Relaxed structures: amorphous Si53Al19Mg18Zr10 oxynitride with 18% N

A learned potential made each cell by melting and quenching, and DFT then relaxed it at 0 K.

A cell of the glass, with its volume free (Al7Mg7N11O49Si20Zr4), relaxed in r2SCAN+rVV10:
98
Lattice="10.6806 0 0 0 10.6806 0 0 0 10.6806" pbc="T T T"
O 4.284 3.81 0.134
Si 10.593 5.546 0.212
Mg 2.036 7.669 0.328
O 5.458 8.602 0.336
O 7.209 0.318 0.391
O 6.009 6.091 0.383
Si 5.726 10.207 0.518
N 0.21 7.089 0.806
Si 0.92 10.572 0.779
Si 9.592 8.103 0.933
O 10.101 9.72 0.908
O 3.21 6.353 1.006
Si 8.819 3.402 1.064
O 7.263 3.971 1.171
N 9.943 4.573 1.422
Al 4.836 6.756 1.436
Al 3.456 4.625 1.51
Mg 8.71 0.217 1.643
O 8.858 2.122 2.143
O 5.387 10.477 2.129
N 1.299 0.418 2.36
O 2.295 3.667 2.446
O 4.838 5.18 2.487
O 8.849 8.054 2.451
O 5.433 7.78 2.71
Mg 6.661 4.807 2.805
O 3.191 8.989 2.801
Si 4.766 9.318 3.056
Mg 0.461 4.841 3.189
Si 2.048 9.984 3.464
Zr 1.848 2.112 3.603
O 9.136 10.652 3.557
Si 8.863 7.294 3.866
Zr 9.006 2.029 4.133
O 7.45 3.58 4.053
O 10.03 6.255 4.142
O 7.305 6.803 4.192
O 2.949 0.404 4.286
Si 5.835 7.608 4.344
N 0.87 9.041 4.269
N 0.069 2.971 4.359
O 2.127 5.812 4.354
N 5.481 9.237 4.584
Si 10.102 9.802 4.554
O 5.061 2.429 5.023
O 4.836 6.528 4.955
O 9.088 8.491 5.091
Mg 0.941 7.158 5.205
Mg 5.683 0.4 5.338
Si 6.613 3.027 5.345
Si 3.395 5.882 5.347
O 7.403 1.595 5.493
O 10.289 0.312 5.709
O 2.374 2.506 5.681
Si 3.87 2.912 6.135
O 3.835 4.515 6.062
Mg 0.574 3.071 6.384
O 6.517 4.144 6.449
O 2.783 6.868 6.537
Al 9.042 7.982 6.917
O 6.217 10.158 6.903
O 10.485 6.951 7.009
O 9.125 4.645 7.059
Si 10.33 0.119 7.362
Al 7.475 5.181 7.435
O 7.727 6.989 7.434
O 4.44 2.246 7.47
N 9.07 9.665 7.591
O 0.908 4.606 7.701
O 10.436 1.776 7.816
Si 10.219 5.53 7.828
Si 7.511 10.277 7.918
Al 5.139 9.213 8
Si 3.401 6.856 8.097
N 4.944 7.436 8.246
N 1.084 10.531 8.242
O 7.764 1.095 8.32
O 3.637 10.021 8.267
O 3.204 5.313 8.654
O 2.261 7.825 8.87
Si 0.944 1.457 9.008
N 2.15 2.645 9.001
Si 1.958 4.326 8.999
O 6.693 9.363 9.016
Si 2.274 9.524 9.003
O 6.885 5.199 9.062
O 9.859 5.686 9.388
Zr 4.256 2.159 9.474
Zr 6.709 7.273 9.566
O 6.17 2.754 9.693
Al 7.525 1.7 9.882
O 8.884 2.645 10.328
O 4.731 0.494 10.372
O 1.345 4.858 10.391
O 0.463 1.184 10.538
Al 6.119 4.373 10.48
O 8.39 7.885 10.574
N 2.063 9.664 10.664

A cell of the glass, with its volume free (Al7Mg7N11O51Si21Zr4), relaxed in r2SCAN+rVV10:
101
Lattice="10.8945 0 0 0 10.8945 0 0 0 10.8945" pbc="T T T"
Si 4.005 0.777 0.409
O 5.38 7.368 0.526
Si 5.932 5.757 0.594
O 2.611 6.221 0.607
O 3.733 10.08 0.617
N 2.859 1.981 0.739
O 7.501 9.026 0.677
Zr 2.986 4.194 0.757
Zr 3.337 8.104 0.837
Si 8.901 9.837 0.878
Mg 7.277 1.46 1.056
Si 1.213 1.952 1.101
O 10.007 8.751 1.335
O 0.141 6.324 1.387
O 5.178 1.008 1.607
Al 10.336 4.732 1.622
N 8.83 0.269 1.913
N 0.914 3.47 1.933
O 0.726 0.666 1.972
Si 0.099 7.762 2.071
Mg 6.3 8.368 2.178
N 6.103 5.414 2.292
N 1.69 8.488 2.271
O 7.16 2.795 2.401
O 8.857 4.834 2.549
Si 10.216 0.493 2.817
O 4.026 7.149 2.776
Si 7.374 4.376 2.912
N 3.292 4.571 2.905
O 3.091 0.027 3.121
Si 4.67 0.455 3.091
Si 4.618 5.661 3.118
Mg 2.163 6.615 3.316
O 5.716 10.138 3.323
Si 1.859 9.818 3.383
Si 1.646 3.89 3.452
O 10.52 7.499 3.637
O 0.164 10.136 3.745
O 10.064 1.708 3.88
O 0.753 5.189 3.868
O 5.034 1.739 4.094
Al 6.748 2.305 4.096
O 6.243 7.834 4.148
O 8.387 9.408 4.199
O 6.976 4.003 4.461
O 2.114 2.898 4.595
Mg 3.957 3.33 4.597
Al 9.924 8.892 4.625
Al 6.755 9.522 4.648
O 4.889 5.548 4.742
O 2.385 9.325 4.838
O 7.709 1.228 4.987
Al 0.113 6.338 5.157
Si 9.263 1.547 5.288
O 1.86 6.897 5.316
Si 5.643 6.926 5.36
O 9.894 0.175 5.944
Si 2.753 8.141 5.883
O 10.192 7.793 5.974
O 9.451 2.843 6.182
O 6.982 6.534 6.18
N 4.373 7.694 6.177
O 6.13 9.943 6.182
O 10.317 5.334 6.419
Si 9.551 4.127 7.183
O 2.449 8.711 7.381
Si 9.726 10.569 7.471
O 8.3 9.852 7.636
Si 7.418 6.113 7.705
Al 10.053 7.652 7.739
Si 6.701 10.129 7.657
O 10.723 9.359 7.811
N 8.102 4.601 7.92
O 6.644 0.759 8.144
O 5.243 2.92 8.152
O 8.436 7.271 8.347
Zr 4.321 7.804 8.261
O 10.149 0.902 8.404
O 10.552 3.605 8.383
O 3.261 5.931 8.395
N 5.921 6.366 8.54
O 5.967 9.091 8.698
Zr 4.765 4.748 8.779
Al 1.345 8.895 8.809
O 0.449 7.293 8.868
Si 5.97 1.836 9.116
Mg 1.763 6.186 9.669
O 2.828 8.181 9.752
O 1.141 10.338 9.81
Si 10.752 0.416 9.851
O 4.811 1.037 9.936
Si 0.108 3.469 9.902
Mg 8.097 4.189 9.937
Mg 7.125 7.797 9.953
O 1.549 4.234 10.089
O 7.072 2.422 10.189
O 9.446 10.436 10.357
N 0.233 1.906 10.584
O 9.87 4.218 10.846
N 4.835 4.622 10.829
O 7.385 5.827 10.808

A cell of the glass, with its volume free (Al7Mg7N11O49Si20Zr4), relaxed in r2SCAN+rVV10:
98
Lattice="10.7215 0 0 0 10.7215 0 0 0 10.7215" pbc="T T T"
Al 6.136 4.223 0.053
Mg 2.234 1.886 0.32
O 10.278 10.176 0.269
O 7.77 0.572 0.429
O 9.282 6.818 0.387
Si 8.698 9.952 0.362
Si 2.1 6.084 0.55
Si 0.03 3.868 0.817
O 7.489 4.986 0.757
O 2.1 10.575 0.797
O 4.651 9.998 0.901
O 1.524 7.504 0.994
O 4.844 6.728 1.229
O 5.016 4.125 1.454
Si 8.618 5.84 1.488
O 1.196 3.101 1.63
O 3.673 1.574 1.69
O 9.86 4.776 1.81
Si 3.399 10.689 1.77
Mg 5.454 2.242 1.88
O 2.687 5.307 1.948
O 8.3 9.424 1.88
Mg 6.325 9.834 2.019
Si 4.389 5.491 2.091
O 8.178 6.722 2.784
O 6.266 0.865 3.061
Al 9.16 9.871 3.33
O 3.339 10.096 3.288
O 6.019 8.457 3.381
O 0.199 9.79 3.447
O 1.61 1.408 3.534
Zr 1.976 3.571 3.503
N 9.409 1.1 3.646
O 4.54 5.358 3.699
Si 0.269 0.589 3.946
O 8.113 3.79 3.917
Si 7.327 7.613 3.921
Si 9.207 2.651 4.306
O 0.021 3.346 4.291
O 3.57 2.687 4.388
Mg 4.448 8.914 4.484
N 8.35 8.839 4.62
Si 6.139 0.97 4.67
N 6.728 6.382 4.953
Zr 2.923 0.704 5.058
Si 5.075 6.067 5.11
O 4.884 0.079 5.182
O 1.743 4.749 5.159
Al 7.792 4.92 5.249
O 5.99 2.483 5.251
O 3.989 7.261 5.39
O 7.385 0.48 5.613
O 0.739 0.615 5.605
O 9.123 2.686 5.953
Al 4.44 3.106 5.953
Si 8.082 9.737 6.03
O 9.402 5.429 6.118
Zr 0.19 3.915 6.37
N 4.65 4.956 6.39
Mg 2.757 5.922 6.372
O 2.85 9.908 6.469
O 3.011 2.109 6.702
O 9.423 10.31 6.8
Mg 7.327 2.269 6.893
Si 0.009 0.462 7.089
N 7.253 4.502 7.072
O 7.118 9.031 7.078
Si 8.649 5.26 7.637
O 0.079 1.991 7.699
Si 5.677 4.44 7.748
O 1.581 4.948 7.711
N 5.135 2.831 7.814
Si 2.578 10.146 8.045
O 0.94 10.374 8.157
Si 3.629 2.173 8.325
O 9.763 4.256 8.271
O 8.459 6.568 8.535
N 8.064 1.831 8.685
Al 6.803 9.214 8.752
N 3.537 0.561 8.852
Al 9.616 2.601 8.933
Si 2.155 4.65 9.225
O 10.683 7.885 9.247
O 2.781 8.982 9.204
O 6.111 0.086 9.316
O 5.703 5.108 9.274
O 5.317 8.47 9.265
N 2.651 3.066 9.402
Si 9.166 7.535 9.657
Al 4.508 9.98 9.794
Si 7.056 1.331 9.865
N 2.994 5.957 9.865
N 8.183 8.896 9.867
Mg 4.784 6.807 9.996
Zr 1.098 9.008 10.461
O 10.137 2.789 10.562
O 0.924 4.964 10.6
O 6.18 2.456 10.701

A cell of the glass, with its volume free (Al8Mg7N10O50Si20Zr3), relaxed in r2SCAN+rVV10:
98
Lattice="10.6563 0 0 0 10.6563 0 0 0 10.6563" pbc="T T T"
O 3.527 2.368 0.222
N 0.761 9.616 0.207
O 9.132 2.051 0.438
Si 7.314 10.047 0.485
O 6.648 0.98 0.616
N 7.099 3.833 0.575
Al 10.621 8.059 0.635
Mg 0.581 0.919 0.719
O 5.193 6.108 0.701
Al 2.501 9.582 0.699
O 2.558 4.772 0.761
O 6.082 9.061 0.801
Mg 4.671 0.772 0.892
O 0.873 6.621 1.163
Si 2.583 3.24 1.266
O 0.987 2.815 1.44
Al 5.071 7.726 1.384
O 3.384 8.343 1.633
O 2.297 0.437 1.722
O 9.575 4.61 1.74
O 8.4 10.083 1.7
Si 8.007 4.238 2.006
O 9.687 7.934 2.156
O 3.23 2.795 2.669
Mg 10.32 3.042 2.849
O 7.312 5.464 2.765
O 4.431 0.478 2.908
Si 9.217 9.318 2.873
Si 2.924 1.198 3.013
Mg 10.379 6.148 3.017
O 8.256 2.914 3.052
O 5.433 7.367 3.055
O 10.546 10.279 3.179
Mg 3.006 7.795 3.49
Si 6.285 6.225 3.813
O 6.979 0.861 4.158
O 8.384 9.056 4.225
Al 5.305 0.638 4.424
N 1.927 1.13 4.363
O 0.014 4.04 4.368
Si 7.847 2.159 4.473
N 5.239 5.06 4.481
O 1.834 6.358 4.474
Si 0.933 10.403 4.466
O 2.029 9.187 4.595
O 4.807 2.302 4.768
N 9.992 7.038 4.899
O 7.229 6.836 4.972
O 9.227 1.693 5.212
O 2.508 3.848 5.168
O 3.988 7.611 5.269
Si 8.536 7.767 5.288
O 7.132 3.265 5.417
Si 5.556 3.647 5.365
Zr 3.574 5.635 5.547
Si 0.928 3.815 5.662
Si 0.711 6.667 5.728
O 4.229 10.624 5.657
O 10.569 10.249 5.752
Al 3.346 9.104 5.88
Zr 3.114 2.015 6.113
Si 9.38 0.525 6.354
N 1.086 2.441 6.687
N 4.603 3.783 6.74
N 0.729 5.183 6.697
O 1.479 7.62 6.834
O 8.361 8.277 6.825
O 7.872 0.262 6.895
O 3.84 6.108 7.621
O 3.399 9.004 7.691
O 10.026 0.776 7.876
O 3.348 1.237 8.034
O 9.16 5.924 7.983
Si 0.265 2.152 8.13
Si 10.436 5.007 8.104
Al 2.696 7.418 8.085
Si 4.267 4.573 8.178
O 9.901 3.46 8.346
O 5.743 10.56 8.293
Si 7.26 0.333 8.433
Al 4.088 10.367 8.571
Zr 8.252 7.523 8.702
O 2.927 3.936 8.76
O 7.39 1.895 9.022
O 5.479 4.555 9.219
Al 2.715 2.299 9.303
Mg 10.135 9.911 9.329
N 0.989 1.93 9.601
O 0.526 5.144 9.642
N 8.017 9.909 9.567
O 2.411 6.994 9.727
O 9.864 7.882 9.713
O 7.257 6.349 9.929
O 3.724 10.247 10.265
Si 6.225 5.235 10.487
Si 7.592 2.246 10.612
Mg 10.401 3.474 10.569
Si 1.674 5.883 10.616

A cell of the glass, with its volume free (Al7Mg7N11O49Si20Zr4), relaxed in r2SCAN+rVV10:
98
Lattice="10.5679 0 0 0 10.5679 0 0 0 10.5679" pbc="T T T"
O 1.262 4.377 0.126
Mg 4.995 10.356 0.227
Si 8.315 4.747 0.474
O 2.698 7.282 0.528
Al 5.455 4.869 0.586
O 0.96 0.851 0.655
O 8.522 8.222 0.662
O 5.345 3.166 0.934
Si 9.73 7.098 0.922
O 6.58 9.608 1.044
O 8.94 0.967 1.074
Si 3.969 2.388 1.086
Al 7.322 1.868 1.242
O 7.983 3.453 1.411
N 9.194 5.685 1.575
O 4.299 0.925 1.834
Si 10.439 1.273 1.761
Si 1.372 3.926 1.777
O 2.837 3.199 1.853
O 4.803 5.708 1.936
O 0.162 7.953 1.91
Si 7.508 8.642 1.916
N 0.198 2.857 2.393
Zr 2.143 7.209 2.423
O 1.492 5.308 2.631
O 6.643 7.469 2.582
O 6.701 1.352 2.854
Mg 9.201 4.147 2.881
Si 5.305 6.722 3.05
O 8.431 9.27 3.077
O 10.547 0.368 3.161
Si 5.207 0.731 3.24
O 3.963 7.596 3.317
Al 10.484 9.117 3.327
O 5.75 3.693 3.495
O 1.77 8.887 3.521
O 5.327 9.801 3.799
Al 6.76 2.499 4.386
O 8.328 3.371 4.396
O 4.746 1.618 4.472
Mg 0.47 1.891 4.494
Mg 3.512 9.09 4.488
N 5.683 6.055 4.608
Si 5.103 4.467 4.706
Mg 7.25 9.645 4.654
O 10.042 8.174 4.766
O 3.521 4.279 5.142
O 0.331 3.988 5.383
O 7.174 1.083 5.467
O 2.037 1.324 5.596
Mg 3.688 2.375 5.822
O 1.749 6.812 5.824
Al 9.268 3.544 5.87
O 5.914 3.63 5.95
Si 5.787 6.925 6.037
O 9.647 1.811 6.12
O 6.65 8.312 6.063
O 8.673 9.861 6.134
Si 9.947 8.833 6.192
Zr 1.844 4.962 6.276
O 4.37 7.711 6.283
O 3.064 9.578 6.426
O 0.537 9.908 6.492
Si 8.394 0.86 6.551
Si 1.888 0.152 6.722
O 8.247 4.363 6.992
Al 2.721 7.697 7.02
Si 6.681 4.31 7.299
N 5.938 5.871 7.433
O 9.869 7.857 7.491
Zr 5.402 9.281 7.62
O 3.307 3.012 7.689
O 3.223 5.882 7.719
N 7.921 0.981 8.147
N 4.957 0.793 8.167
O 0.922 4.776 8.232
N 2.038 0.723 8.307
Si 3.464 1.608 8.541
O 6.29 3.257 8.469
Si 4.631 6.197 8.53
N 1.826 8.158 8.582
Si 6.455 1.637 8.725
O 6.89 9.097 8.831
Si 0.172 8.049 8.865
N 4.471 7.865 8.967
Mg 2.721 4.257 9.17
Si 0.127 5.069 9.623
O 10.371 9.537 9.558
O 9.3 4.272 9.798
O 4.397 5.152 9.762
Si 3.013 8.204 9.808
Al 1.405 10.494 9.841
N 10.411 6.755 9.941
Zr 8.097 10.194 9.943
O 3.426 2.125 10.123
N 6.577 1.133 10.324
O 3.064 9.756 10.372
O 6.957 5.388 10.492

A cell of the glass, with its volume free (Al7Mg6N11O48Si20Zr4), relaxed in r2SCAN+rVV10:
96
Lattice="10.6582 0 0 0 10.6582 0 0 0 10.6582" pbc="T T T"
Al 3.907 3.255 0.075
Mg 8.698 7.439 0.145
Si 1.806 0.458 0.174
O 3.287 10.348 0.152
Si 1.094 3.457 0.301
O 2.088 7.225 0.492
Al 7.392 1.533 0.646
O 10.396 2.625 0.776
N 2.395 2.304 0.892
O 6.025 0.473 0.996
Si 2.566 5.72 0.99
Si 7.718 4.678 1.099
O 6.183 5.312 1.084
O 7.42 3.114 1.276
O 1.218 4.779 1.257
Si 4.558 10.496 1.263
O 8.747 0.653 1.406
O 0.817 0.281 1.539
O 4.878 8.963 1.558
Si 10.16 1.328 1.71
Mg 6.971 9.213 1.677
O 4.498 3.404 1.914
O 8.561 8.115 1.952
Si 5.006 5.122 2.196
N 3.591 5.964 2.287
O 3.84 0.771 2.405
Si 3.269 2.31 2.424
O 8.618 5.042 2.39
Mg 3.769 7.886 2.778
O 0.17 6.421 3.169
O 10.493 1.626 3.288
Mg 1.207 10.194 3.438
O 5.816 5.623 3.527
O 2 8.392 3.473
Si 9.505 5.526 3.618
Al 8.671 8.171 3.664
O 2.605 2.543 3.853
O 4.617 9.147 4.033
O 7.296 9.233 3.979
Si 0.708 7.635 4.105
O 10.283 8.977 4.105
O 6.105 0.803 4.242
O 10.058 4.143 4.332
O 8.681 6.619 4.466
Si 10.037 2.566 4.569
Si 5.962 9.888 4.616
O 5.081 3.572 4.896
Si 5.882 4.983 4.99
O 2.378 0.006 5.053
O 8.691 1.823 5.057
O 7.452 4.303 5.286
Al 2.26 1.73 5.361
Zr 6.546 2.304 5.469
Al 3.641 9.492 5.474
O 0.834 7.071 5.599
O 0.51 2.129 5.693
Zr 9.129 10.564 6.222
O 3.38 7.984 6.272
N 5.457 9.714 6.259
N 5.936 5.895 6.38
O 8.75 8.677 6.481
N 5.092 1.678 6.931
Si 7.368 5.095 6.853
Al 1.866 7.439 6.884
Mg 5.201 7.608 6.983
N 7.507 0.903 7.122
O 2.534 1.919 7.112
Si 5.898 0.265 7.402
N 8.639 5.925 7.545
O 7.034 3.586 7.605
O 3.567 4.123 7.612
N 10.293 0.121 7.808
Si 3.966 2.568 7.788
Si 8.561 7.614 7.757
O 1.433 8.825 7.909
Zr 0.603 2.089 7.993
O 9.377 2.892 8.024
O 6.928 7.972 8.07
Si 7.874 2.269 8.172
O 2.208 6.533 8.345
Si 0.067 9.382 8.73
Al 2.533 4.87 8.806
O 5.82 10.279 8.895
Mg 9.612 4.779 8.961
N 9.596 8.158 9.016
O 4.604 8.065 9.092
N 0.935 3.898 9.277
Si 6.115 8.714 9.285
O 4.242 2.278 9.369
O 1.407 1.264 9.526
O 7.574 1.798 9.631
Zr 2.642 8.228 9.609
O 1.037 9.632 10.118
N 3.391 4.92 10.399
O 8.531 5.355 10.518
O 6.988 8.476 10.566
